Relaxed structures from a DFT study of Ge on Si's site in NiSi2 (Fm-3m)

They can include metastable forms and reference structures, such as a clean host or a free molecule. Learned potentials proposed many of the starting structures, and made any amorphous part.

A periodic cell (GeNi32Si63), relaxed in PBEsol:
96
Lattice="0 0 10.7796 10.7796 0 0 0 10.7796 0" pbc="T T T"
Si 1.349 1.346 1.343
Si 4.019 1.348 1.344
Ge 6.737 1.349 1.346
Si 9.458 1.346 1.344
Si 1.349 4.045 1.344
Si 4.037 4.047 1.342
Si 9.439 4.047 1.346
Si 6.738 4.068 1.345
Si 1.348 6.738 1.344
Si 4.04 6.737 1.344
Si 6.739 6.736 1.344
Si 9.438 6.737 1.344
Si 1.349 9.428 1.343
Si 4.04 9.427 1.345
Si 6.738 9.406 1.343
Si 9.437 9.427 1.342
Ni 0.009 2.698 2.697
Ni 5.355 2.731 2.727
Ni 2.69 5.395 2.692
Ni 8.092 5.398 2.697
Ni 0.005 8.081 2.692
Ni 5.386 8.076 2.697
Ni 8.117 10.746 2.725
Ni 2.69 10.773 2.696
Si 1.35 1.346 4.042
Si 4.038 1.346 4.044
Si 9.438 1.348 4.044
Si 1.35 4.044 4.041
Si 6.74 4.048 4.044
Si 9.434 4.042 4.039
Si 1.348 6.737 4.04
Si 4.041 6.734 4.041
Si 6.739 6.737 4.043
Si 9.436 6.74 4.042
Si 1.347 9.429 4.041
Si 4.043 9.431 4.039
Si 6.736 9.426 4.044
Si 6.737 1.348 4.064
Si 4.029 4.057 4.053
Si 9.446 9.42 4.052
Ni 2.69 2.695 5.392
Ni 8.092 2.699 5.393
Ni 0.003 5.391 5.387
Ni 5.391 5.395 5.392
Ni 2.695 8.082 5.388
Ni 8.087 8.08 5.392
Ni 0.007 10.778 5.391
Ni 5.385 10.774 5.394
Si 1.348 1.348 6.734
Si 4.039 1.347 6.734
Si 6.738 1.347 6.734
Si 9.438 1.347 6.733
Si 1.348 4.043 6.734
Si 4.041 4.045 6.731
Si 6.738 4.046 6.734
Si 9.435 4.045 6.735
Si 1.348 6.737 6.733
Si 4.042 6.737 6.734
Si 6.738 6.738 6.735
Si 9.434 6.736 6.734
Si 1.349 9.43 6.734
Si 4.04 9.43 6.736
Si 6.738 9.428 6.734
Si 9.436 9.43 6.732
Ni 2.69 -0.001 8.076
Ni 0.004 2.697 8.077
Ni 5.385 2.7 8.074
Ni 2.694 5.391 8.079
Ni 8.086 5.394 8.077
Ni 0.002 8.083 8.08
Ni 5.389 8.081 8.077
Ni 8.091 10.775 8.073
Si 1.348 1.348 9.424
Si 4.039 1.348 9.424
Si 6.739 1.348 9.404
Si 9.438 1.346 9.425
Si 1.347 4.044 9.426
Si 4.042 4.043 9.428
Si 6.737 4.046 9.424
Si 9.445 4.055 9.417
Si 1.349 6.737 9.427
Si 4.041 6.738 9.426
Si 6.737 6.737 9.424
Si 9.436 6.734 9.426
Si 1.351 9.429 9.426
Si 4.031 9.421 9.417
Si 6.741 9.427 9.423
Si 9.433 9.431 9.428
Ni 8.119 2.728 10.746
Ni 5.36 10.748 10.743
Ni 2.688 2.699 10.77
Ni 0.007 5.394 10.775
Ni 5.385 5.396 10.77
Ni 2.692 8.079 10.775
Ni 8.091 8.076 10.77
Ni 0.009 10.773 10.77
